Relaxed structures from a DFT study of Zr on Ga's site at the I2 stacking fault on (0001) in GaN (P63mc)

They can include metastable forms and reference structures, such as a clean host or a free molecule. Learned potentials proposed many of the starting structures, and made any amorphous part.

A guest at one site (Ga119N120Zr, charge +1), relaxed in r2SCAN:
240
Lattice="9.551 -5.5143 0 0 11.0286 0 -1.5918 -0.9191 25.9299" pbc="T T T"
Ga 4.776 -2.757 -0.001
Ga 7.96 -2.757 -0.001
Ga 0.001 0 -0.001
Ga 3.184 0 -0.001
Ga 6.368 0 -0.002
Ga 1.593 2.757 -0.001
Ga 4.776 2.757 -0.002
Ga 7.96 2.757 -0.001
Ga 0.001 5.515 -0.001
Ga 3.184 5.514 -0.001
Ga 6.368 5.514 -0.001
Ga 1.592 8.272 -0.001
N 6.368 0 1.95
N 4.776 2.757 1.95
N 3.184 5.515 1.95
N 4.776 -2.757 1.95
N 7.96 -2.757 1.95
N 0.001 0 1.951
N 3.184 0 1.951
N 1.593 2.757 1.951
N 7.96 2.758 1.95
N 0.001 5.515 1.95
N 6.368 5.514 1.95
N 1.593 8.272 1.95
Ga 6.368 -3.676 2.584
Ga 1.593 -0.919 2.586
Ga 4.776 -0.919 2.585
Ga 7.96 -0.919 2.584
Ga 0.001 1.838 2.586
Ga 3.184 1.838 2.585
Ga 6.368 1.838 2.584
Ga 1.593 4.596 2.585
Ga 4.776 4.595 2.584
Ga 7.96 4.595 2.585
Ga 0.001 7.353 2.584
Ga 3.184 7.353 2.584
N 6.369 -3.676 4.538
N 1.593 -0.919 4.541
N 4.777 -0.919 4.54
N 7.96 -0.919 4.538
N 0.001 1.838 4.541
N 3.184 1.838 4.541
N 6.367 1.838 4.538
N 1.593 4.596 4.54
N 4.776 4.595 4.538
N 7.96 4.595 4.54
N 0.001 7.353 4.538
N 3.184 7.353 4.538
Ga 4.777 -2.759 5.168
Ga 7.959 -2.756 5.17
Ga 0 0 5.17
Ga 3.185 0 5.17
Ga 6.37 0.001 5.168
Ga 1.593 2.758 5.17
Ga 4.777 2.758 5.17
Ga 7.959 2.756 5.168
Ga -0.001 5.516 5.168
Ga 3.186 5.516 5.168
Ga 6.366 5.515 5.168
Ga 1.593 8.271 5.17
N 4.778 -2.761 7.125
N 7.959 -2.757 7.128
N -0.002 -0.001 7.131
N 3.187 -0.001 7.131
N 6.372 0 7.125
N 1.593 2.76 7.131
N 4.777 2.758 7.128
N 7.958 2.754 7.125
N -0.002 5.518 7.125
N 3.187 5.518 7.125
N 6.364 5.515 7.125
N 1.593 8.271 7.128
Ga 4.785 -0.924 7.745
Ga 1.593 4.606 7.745
Ga 7.951 4.59 7.745
Ga 6.369 -3.678 7.758
Ga 1.593 -0.921 7.751
Ga 7.962 -0.919 7.758
Ga -0.001 1.84 7.751
Ga 3.187 1.84 7.751
Ga 6.367 1.836 7.758
Ga 4.774 4.596 7.758
Ga -0.001 7.355 7.758
Ga 3.186 7.354 7.758
N 6.373 -3.681 9.719
N 1.593 -0.917 9.72
N 4.794 -0.929 9.703
N 7.966 -0.921 9.719
N 0.002 1.837 9.72
N 3.183 1.837 9.72
N 6.364 1.834 9.719
N 1.593 4.616 9.703
N 4.77 4.594 9.719
N 7.942 4.585 9.703
N -0.001 7.359 9.719
N 3.186 7.359 9.719
Ga 4.783 -2.762 10.348
Ga -0.026 -0.015 10.298
Ga 3.211 -0.015 10.298
Ga 6.376 -0.003 10.348
Ga 1.593 2.788 10.298
Ga 7.953 2.752 10.348
Ga -0.001 5.523 10.348
Ga 3.186 5.523 10.348
Ga 6.36 5.511 10.348
Ga 7.959 -2.756 10.351
Ga 4.778 2.758 10.351
Ga 1.593 8.27 10.351
N 4.794 -2.769 12.309
N 7.964 -2.759 12.314
N -0.084 -0.049 12.279
N 3.269 -0.049 12.279
N 6.388 -0.009 12.309
N 7.943 2.745 12.309
N 4.772 2.755 12.314
N 1.593 2.855 12.279
N -0.001 5.536 12.309
N 3.186 5.536 12.309
N 6.349 5.506 12.309
N 1.593 8.276 12.314
Ga 7.903 -4.592 12.962
Ga 3.21 -1.889 12.962
Ga 6.37 -1.839 12.962
Zr 1.593 0.919 12.954
Ga 4.834 0.923 12.962
Ga 7.96 0.919 12.962
Ga -0.031 3.724 12.962
Ga 3.216 3.724 12.962
Ga 6.366 3.675 12.962
Ga 1.593 6.436 12.962
Ga 4.776 6.434 12.962
Ga -0.025 9.139 12.962
N 7.959 -4.594 14.912
N 3.184 -1.839 14.912
N 6.367 -1.838 14.913
N 4.777 0.92 14.912
N 7.96 0.919 14.912
N 0 3.677 14.912
N 3.185 3.677 14.912
N 6.369 3.677 14.913
N 1.593 6.433 14.913
N 4.776 6.434 14.912
N 0.001 9.19 14.912
N 1.593 0.919 15.012
Ga 6.361 -3.673 15.569
Ga 1.592 -0.959 15.607
Ga 4.779 -0.92 15.569
Ga 7.954 -0.914 15.569
Ga 6.375 1.841 15.569
Ga -0.034 1.858 15.607
Ga 3.219 1.858 15.607
Ga 1.592 4.598 15.569
Ga 4.782 4.6 15.569
Ga 7.957 4.594 15.569
Ga 0 7.346 15.569
Ga 3.185 7.346 15.569
N 6.367 -3.676 17.512
N 1.592 -0.927 17.533
N 4.775 -0.918 17.512
N 7.96 -0.918 17.512
N -0.006 1.842 17.533
N 3.191 1.842 17.533
N 6.369 1.838 17.512
N 1.592 4.595 17.512
N 4.776 4.596 17.512
N 7.961 4.596 17.512
N 0 7.352 17.512
N 3.184 7.352 17.512
Ga 7.953 -4.598 18.171
Ga 3.191 -1.843 18.171
Ga 6.368 -1.838 18.162
Ga 1.592 0.919 18.165
Ga 4.784 0.916 18.171
Ga 7.96 0.919 18.163
Ga -0.001 3.684 18.171
Ga 3.185 3.684 18.171
Ga 6.368 3.676 18.162
Ga 1.592 6.434 18.162
Ga 4.776 6.434 18.163
Ga -0.006 9.186 18.171
N 7.958 -4.596 20.111
N 3.186 -1.839 20.111
N 6.368 -1.838 20.106
N 1.592 0.919 20.108
N 4.778 0.918 20.111
N 7.96 0.919 20.106
N 0.001 3.678 20.111
N 3.184 3.678 20.111
N 6.368 3.676 20.106
N 1.592 6.434 20.106
N 4.776 6.434 20.106
N -0.001 9.19 20.111
Ga 6.367 -3.675 20.755
Ga 1.592 -0.919 20.754
Ga 4.778 -0.92 20.757
Ga 7.959 -0.918 20.755
Ga 0 1.839 20.754
Ga 3.185 1.839 20.754
Ga 6.369 1.839 20.755
Ga 1.592 4.597 20.757
Ga 4.777 4.596 20.755
Ga 7.958 4.595 20.757
Ga 0.001 7.351 20.755
Ga 3.184 7.351 20.755
N 6.368 -3.676 22.7
N 1.592 -0.919 22.699
N 4.777 -0.919 22.701
N 7.959 -0.919 22.7
N 0.001 1.838 22.7
N 3.184 1.838 22.7
N 6.368 1.839 22.7
N 1.592 4.596 22.701
N 4.777 4.596 22.7
N 7.96 4.595 22.701
N 0.001 7.352 22.7
N 3.184 7.352 22.7
Ga 7.96 -4.595 23.342
Ga 3.184 -1.838 23.342
Ga 6.368 -1.838 23.343
Ga 1.592 0.919 23.342
Ga 4.776 0.92 23.342
Ga 7.96 0.919 23.343
Ga 0 3.676 23.342
Ga 3.185 3.677 23.342
Ga 6.368 3.676 23.343
Ga 1.592 6.434 23.343
Ga 4.776 6.434 23.343
Ga 0.001 9.191 23.342
N 7.96 -4.595 25.291
N 3.184 -1.838 25.29
N 6.368 -1.838 25.291
N 1.592 0.919 25.29
N 4.776 0.919 25.29
N 7.96 0.919 25.291
N 0.001 3.676 25.29
N 3.184 3.676 25.29
N 6.368 3.677 25.291
N 1.593 6.434 25.291
N 4.776 6.434 25.291
N 0.001 9.191 25.291

A guest at one site (Ga119N120Zr, charge +1), relaxed in r2SCAN:
240
Lattice="9.551 -5.5143 0 0 11.0286 0 -1.5918 -0.9191 25.9299" pbc="T T T"
N 4.776 -2.758 1.946
N 6.367 0 1.946
N 4.775 2.757 1.946
N 0 5.514 1.946
N 3.184 5.514 1.946
N 7.961 -2.758 1.951
N 0 0 1.954
N 3.182 -0.001 1.951
N 1.59 2.756 1.951
N 7.959 2.759 1.951
N 6.369 5.513 1.951
N 1.592 8.273 1.951
Ga 6.366 -3.676 2.577
Ga 1.591 -0.919 2.586
Ga 4.777 -0.92 2.577
Ga 7.96 -0.918 2.577
Ga 0 1.837 2.586
Ga 3.185 1.838 2.577
Ga 6.366 1.837 2.577
Ga 1.591 4.596 2.577
Ga 4.774 4.594 2.577
Ga 7.96 4.596 2.586
Ga 0 7.351 2.577
Ga 3.185 7.352 2.577
N 6.365 -3.675 4.534
N 4.777 -0.921 4.534
N 7.96 -0.917 4.534
N 3.186 1.839 4.534
N 6.365 1.837 4.534
N 1.592 4.597 4.534
N 4.774 4.594 4.534
N 0 7.349 4.534
N 3.186 7.351 4.534
N 1.59 -0.918 4.552
N 0 1.836 4.552
N 7.961 4.596 4.552
Ga 4.774 -2.757 5.167
Ga 7.952 -2.752 5.16
Ga 0 0 5.183
Ga 3.192 0.003 5.16
Ga 6.367 0 5.165
Ga 7.958 2.748 5.16
Ga 1.599 2.762 5.16
Ga 4.777 2.758 5.167
Ga 0 5.513 5.167
Ga 3.184 5.514 5.165
Ga 6.359 5.518 5.16
Ga 1.593 8.262 5.16
N 4.775 -2.757 7.127
N 7.948 -2.747 7.119
N 3.198 0.005 7.119
N 6.367 0 7.122
N 7.956 2.742 7.119
N 1.603 2.767 7.119
N 4.776 2.757 7.127
N 0 5.514 7.127
N 3.184 5.514 7.122
N 6.353 5.519 7.119
N 1.595 8.256 7.119
N 0 0 7.185
Ga 1.632 -0.943 7.715
Ga 0 1.885 7.715
Ga 7.919 4.572 7.715
Ga 6.365 -3.675 7.76
Ga 4.785 -0.922 7.76
Ga 7.957 -0.909 7.76
Ga 3.186 1.839 7.76
Ga 6.36 1.831 7.76
Ga 1.594 4.605 7.76
Ga 4.766 4.592 7.76
Ga 0 7.349 7.76
Ga 3.191 7.345 7.76
N 6.374 -3.68 9.721
N 1.693 -0.977 9.687
N 4.798 -0.928 9.718
N 7.956 -0.895 9.718
N 3.177 1.834 9.721
N 6.348 1.823 9.718
N 0 1.954 9.687
N 7.859 4.537 9.687
N 1.595 4.619 9.718
N 4.753 4.586 9.718
N 3.203 7.337 9.718
N 0 7.359 9.721
Zr 0 0 10.309
Ga 4.778 -2.759 10.366
Ga 7.926 -2.706 10.37
Ga 3.245 0.003 10.37
Ga 6.367 0 10.37
Ga 7.931 2.702 10.37
Ga 1.625 2.809 10.37
Ga 4.773 2.755 10.366
Ga 0 5.518 10.366
Ga 3.184 5.514 10.37
Ga 6.306 5.517 10.37
Ga 1.62 8.216 10.37
N 4.775 -2.757 12.317
N 7.957 -2.755 12.318
N 3.186 0 12.318
N 6.367 0 12.321
N 1.594 2.759 12.318
N 4.776 2.757 12.317
N 7.958 2.754 12.318
N 0 5.514 12.317
N 3.184 5.514 12.321
N 6.365 5.515 12.318
N 1.593 8.269 12.318
N 0 0 12.379
Ga 7.931 -4.579 13
Ga 3.187 -1.84 12.971
Ga 6.361 -1.834 12.974
Ga 1.62 0.935 13
Ga 4.782 0.922 12.974
Ga 7.959 0.912 12.974
Ga 0 3.679 12.971
Ga 3.19 3.68 12.974
Ga 6.364 3.674 12.971
Ga 1.592 6.426 12.974
Ga 4.769 6.437 12.974
Ga 0 9.157 13
N 7.954 -4.593 14.93
N 3.183 -1.838 14.916
N 6.366 -1.838 14.918
N 1.597 0.922 14.93
N 4.776 0.92 14.918
N 7.96 0.918 14.918
N 0 3.675 14.916
N 3.185 3.676 14.918
N 6.368 3.676 14.916
N 1.591 6.432 14.918
N 4.775 6.434 14.918
N 0 9.185 14.93
Ga 6.36 -3.672 15.578
Ga 1.594 -0.921 15.574
Ga 4.775 -0.918 15.57
Ga 7.958 -0.92 15.57
Ga 0 1.841 15.574
Ga 3.191 1.842 15.578
Ga 6.369 1.838 15.57
Ga 1.592 4.594 15.57
Ga 4.776 4.596 15.57
Ga 7.956 4.594 15.574
Ga 0 7.344 15.578
Ga 3.182 7.352 15.57
N 6.366 -3.676 17.518
N 1.592 -0.919 17.516
N 4.775 -0.919 17.514
N 7.959 -0.92 17.514
N 0 1.838 17.516
N 3.185 1.839 17.518
N 6.368 1.838 17.514
N 1.592 4.594 17.514
N 4.776 4.595 17.514
N 7.959 4.595 17.516
N 0 7.351 17.518
N 3.183 7.352 17.514
Ga 7.959 -4.595 18.162
Ga 3.184 -1.839 18.161
Ga 6.367 -1.837 18.162
Ga 1.592 0.919 18.162
Ga 4.777 0.919 18.162
Ga 7.958 0.918 18.162
Ga 0 3.677 18.161
Ga 3.184 3.677 18.162
Ga 6.367 3.676 18.161
Ga 1.593 6.432 18.162
Ga 4.774 6.433 18.162
Ga 0 9.19 18.162
N 7.959 -4.595 20.107
N 3.184 -1.838 20.107
N 6.367 -1.838 20.108
N 1.592 0.919 20.107
N 4.776 0.919 20.108
N 7.959 0.919 20.108
N 0 3.676 20.107
N 3.184 3.676 20.108
N 6.367 3.676 20.107
N 1.592 6.433 20.108
N 4.775 6.433 20.108
N 0 9.19 20.107
Ga 6.367 -3.676 20.749
Ga 1.592 -0.919 20.75
Ga 4.775 -0.919 20.75
Ga 0 1.838 20.75
Ga 3.184 1.838 20.75
Ga 1.592 4.595 20.75
Ga 7.959 4.595 20.75
Ga 0 7.352 20.749
Ga 7.959 -0.919 20.75
Ga 6.367 1.838 20.75
Ga 4.776 4.595 20.75
Ga 3.184 7.352 20.75
N 6.367 -3.677 22.699
N 1.591 -0.919 22.699
N 4.775 -0.919 22.699
N 7.959 -0.919 22.699
N 0 1.838 22.699
N 3.183 1.838 22.699
N 6.368 1.838 22.699
N 1.592 4.595 22.699
N 4.776 4.595 22.699
N 7.959 4.595 22.699
N 0 7.353 22.699
N 3.184 7.352 22.699
Ga 7.959 -4.596 23.338
Ga 3.183 -1.838 23.337
Ga 6.367 -1.839 23.337
Ga 1.591 0.919 23.337
Ga 4.776 0.919 23.337
Ga 7.959 0.919 23.337
Ga 0 3.676 23.337
Ga 3.184 3.676 23.337
Ga 6.368 3.676 23.338
Ga 1.591 6.433 23.337
Ga 4.776 6.433 23.337
Ga 0 9.19 23.338
N 7.959 -4.596 25.29
N 3.183 -1.838 25.289
N 6.367 -1.839 25.289
N 1.591 0.918 25.29
N 4.776 0.919 25.289
N 7.959 0.92 25.29
N 0 3.675 25.289
N 3.184 3.676 25.289
N 6.368 3.676 25.29
N 1.591 6.434 25.289
N 4.776 6.433 25.29
N -0.001 9.191 25.29
Ga 3.184 -3.676 25.922
Ga 6.368 -3.677 25.925
Ga -1.592 -0.919 25.927
Ga 1.591 -0.92 25.925
Ga 4.775 -0.919 25.922
Ga -0.001 1.837 25.925
Ga 3.184 1.838 25.922
Ga 6.367 1.839 25.925
Ga -1.592 4.595 25.922
Ga 1.592 4.595 25.922
Ga 4.776 4.595 25.925
Ga 0 7.353 25.925

A guest at one site (Ga119N120Zr, charge +1), relaxed in r2SCAN:
240
Lattice="9.551 -5.5143 0 0 11.0286 0 -1.5918 -0.9191 25.9299" pbc="T T T"
Ga 4.776 -2.757 0.006
Ga 7.96 -2.757 0.005
Ga 0.001 0 0.006
Ga 3.184 0 0.005
Ga 6.368 0 0.004
Ga 1.592 2.757 0.005
Ga 4.776 2.757 0.004
Ga 7.96 2.757 0.004
Ga 0 5.514 0.006
Ga 3.184 5.515 0.004
Ga 6.368 5.515 0.004
Ga 1.592 8.271 0.005
N 4.776 -2.757 1.953
N 7.96 -2.757 1.953
N 0.001 0 1.953
N 3.184 0 1.953
N 6.368 0 1.953
N 1.592 2.757 1.953
N 4.776 2.757 1.952
N 7.96 2.757 1.952
N 0.001 5.514 1.953
N 3.184 5.514 1.953
N 6.368 5.514 1.952
N 1.593 8.272 1.953
Ga 6.368 -3.676 2.591
Ga 1.593 -0.919 2.591
Ga 4.776 -0.919 2.591
Ga 7.96 -0.919 2.591
Ga 0.001 1.838 2.591
Ga 3.184 1.838 2.591
Ga 6.368 1.838 2.591
Ga 1.593 4.595 2.591
Ga 4.776 4.595 2.591
Ga 7.96 4.595 2.591
Ga 0.001 7.352 2.591
Ga 3.184 7.352 2.591
N 6.368 -3.676 4.542
N 1.592 -0.919 4.543
N 4.776 -0.919 4.542
N 7.96 -0.919 4.543
N 0.001 1.838 4.543
N 3.184 1.838 4.542
N 6.368 1.838 4.542
N 1.593 4.595 4.542
N 4.776 4.595 4.542
N 7.96 4.595 4.542
N 0.001 7.352 4.542
N 3.184 7.353 4.543
Ga 4.777 -2.757 5.176
Ga 7.96 -2.758 5.176
Ga 0 0 5.177
Ga 3.184 0 5.176
Ga 6.368 0 5.177
Ga 1.592 2.757 5.176
Ga 4.776 2.757 5.176
Ga 7.96 2.757 5.176
Ga 0.001 5.515 5.176
Ga 3.184 5.515 5.177
Ga 6.368 5.515 5.176
Ga 1.592 8.271 5.176
N 4.777 -2.757 7.13
N 7.96 -2.758 7.13
N -0.001 -0.001 7.132
N 3.184 0 7.131
N 6.369 -0.001 7.132
N 1.592 2.757 7.131
N 4.776 2.757 7.131
N 7.96 2.756 7.13
N 0.001 5.515 7.13
N 3.184 5.516 7.132
N 6.367 5.515 7.13
N 1.591 8.272 7.13
Ga 6.368 -3.676 7.764
Ga 1.592 -0.919 7.761
Ga 4.777 -0.919 7.761
Ga 7.962 -0.921 7.76
Ga 0 1.838 7.761
Ga 3.184 1.838 7.76
Ga 6.369 1.838 7.761
Ga 1.592 4.596 7.761
Ga 4.776 4.596 7.761
Ga 7.957 4.594 7.76
Ga 0.001 7.352 7.764
Ga 3.184 7.355 7.76
N 6.368 -3.676 9.723
N 1.591 -0.918 9.719
N 4.778 -0.918 9.719
N 7.966 -0.923 9.717
N 0.001 1.837 9.719
N 3.184 1.838 9.72
N 6.368 1.837 9.719
N 1.594 4.596 9.719
N 4.775 4.596 9.719
N 7.953 4.592 9.717
N 0.001 7.352 9.723
N 3.184 7.36 9.717
Ga 4.777 -2.755 10.349
Ga 7.961 -2.759 10.349
Ga -0.008 -0.005 10.335
Ga 3.184 -0.002 10.34
Ga 6.376 -0.005 10.335
Ga 1.591 2.758 10.34
Ga 4.778 2.758 10.34
Ga 7.958 2.755 10.349
Ga 0.003 5.514 10.349
Ga 3.184 5.524 10.335
Ga 6.366 5.514 10.349
Ga 1.592 8.274 10.349
N 4.777 -2.75 12.312
N 7.965 -2.761 12.312
N -0.017 -0.01 12.296
N 3.184 0.002 12.311
N 6.385 -0.01 12.296
N 1.594 2.756 12.311
N 4.774 2.756 12.311
N 7.955 2.753 12.312
N 0.007 5.512 12.312
N 3.184 5.535 12.296
N 6.362 5.512 12.312
N 1.591 8.278 12.312
Ga 7.951 -4.599 12.943
Ga 3.184 -1.839 12.948
Ga 6.375 -1.844 12.943
Ga 1.566 0.904 12.895
Ga 4.802 0.904 12.895
Ga 7.968 0.916 12.943
Ga 0 3.677 12.948
Ga 3.184 3.707 12.895
Ga 6.368 3.677 12.948
Ga 1.591 6.442 12.943
Ga 4.777 6.442 12.943
Ga -0.007 9.185 12.943
N 7.939 -4.605 14.903
N 6.387 -1.851 14.904
N 3.184 -1.831 14.912
N 1.507 0.87 14.874
N 4.861 0.87 14.874
N 7.98 0.909 14.904
N 0.007 3.673 14.912
N 6.362 3.673 14.912
N 3.184 3.774 14.874
N 1.591 6.456 14.903
N 4.778 6.456 14.904
N -0.018 9.178 14.903
Ga 6.368 -3.676 15.558
Ga 1.564 -0.969 15.558
Ga 4.805 -0.969 15.558
Ga 7.963 -0.921 15.558
Ga -0.057 1.838 15.558
Zr 3.184 1.838 15.553
Ga 6.425 1.838 15.558
Ga 1.563 4.645 15.558
Ga 4.805 4.645 15.558
Ga 7.956 4.593 15.558
Ga 0 7.352 15.558
Ga 3.184 7.357 15.558
N 6.368 -3.676 17.507
N 1.59 -0.919 17.507
N 4.778 -0.919 17.507
N 7.961 -0.92 17.507
N -0.001 1.836 17.507
N 6.369 1.836 17.507
N 1.593 4.597 17.507
N 4.775 4.597 17.507
N 7.958 4.594 17.507
N 0 7.352 17.507
N 3.184 7.354 17.507
N 3.184 1.838 17.603
Ga 7.953 -4.598 18.162
Ga 3.184 -1.84 18.161
Ga 6.374 -1.843 18.161
Ga 1.556 0.898 18.2
Ga 4.812 0.898 18.2
Ga 7.967 0.916 18.161
Ga -0.001 3.677 18.161
Ga 3.184 3.718 18.2
Ga 6.37 3.677 18.161
Ga 1.591 6.441 18.162
Ga 4.777 6.441 18.161
Ga -0.006 9.186 18.162
N 7.959 -4.595 20.104
N 3.184 -1.837 20.104
N 6.368 -1.839 20.104
N 1.586 0.915 20.125
N 4.783 0.915 20.125
N 7.96 0.919 20.104
N 0.002 3.676 20.104
N 3.184 3.684 20.125
N 6.367 3.676 20.104
N 1.592 6.434 20.104
N 4.776 6.434 20.104
N 0 9.19 20.104
Ga 6.368 -3.676 20.755
Ga 1.591 -0.927 20.764
Ga 4.777 -0.927 20.764
Ga 7.959 -0.919 20.755
Ga -0.007 1.841 20.764
Ga 3.184 1.838 20.758
Ga 6.375 1.841 20.764
Ga 1.586 4.6 20.764
Ga 4.782 4.6 20.764
Ga 7.96 4.595 20.755
Ga 0 7.352 20.755
Ga 3.184 7.352 20.755
N 6.368 -3.676 22.699
N 1.592 -0.921 22.704
N 4.776 -0.921 22.704
N 7.96 -0.919 22.698
N -0.001 1.839 22.704
N 3.184 1.838 22.7
N 6.37 1.839 22.704
N 1.591 4.596 22.704
N 4.778 4.596 22.704
N 7.96 4.595 22.698
N 0.001 7.352 22.699
N 3.184 7.352 22.698
Ga 7.958 -4.596 23.347
Ga 3.184 -1.84 23.349
Ga 6.369 -1.839 23.347
Ga 1.592 0.919 23.347
Ga 4.776 0.919 23.347
Ga 7.961 0.918 23.347
Ga -0.001 3.677 23.349
Ga 3.184 3.677 23.347
Ga 6.369 3.677 23.349
Ga 1.592 6.435 23.347
Ga 4.776 6.435 23.347
Ga -0.001 9.19 23.347
N 7.959 -4.596 25.292
N 3.184 -1.838 25.293
N 6.369 -1.838 25.292
N 1.592 0.919 25.292
N 4.776 0.919 25.292
N 7.96 0.919 25.292
N 0 3.676 25.293
N 3.184 3.676 25.292
N 6.368 3.676 25.293
N 1.593 6.434 25.292
N 4.776 6.434 25.292
N 0 9.19 25.292
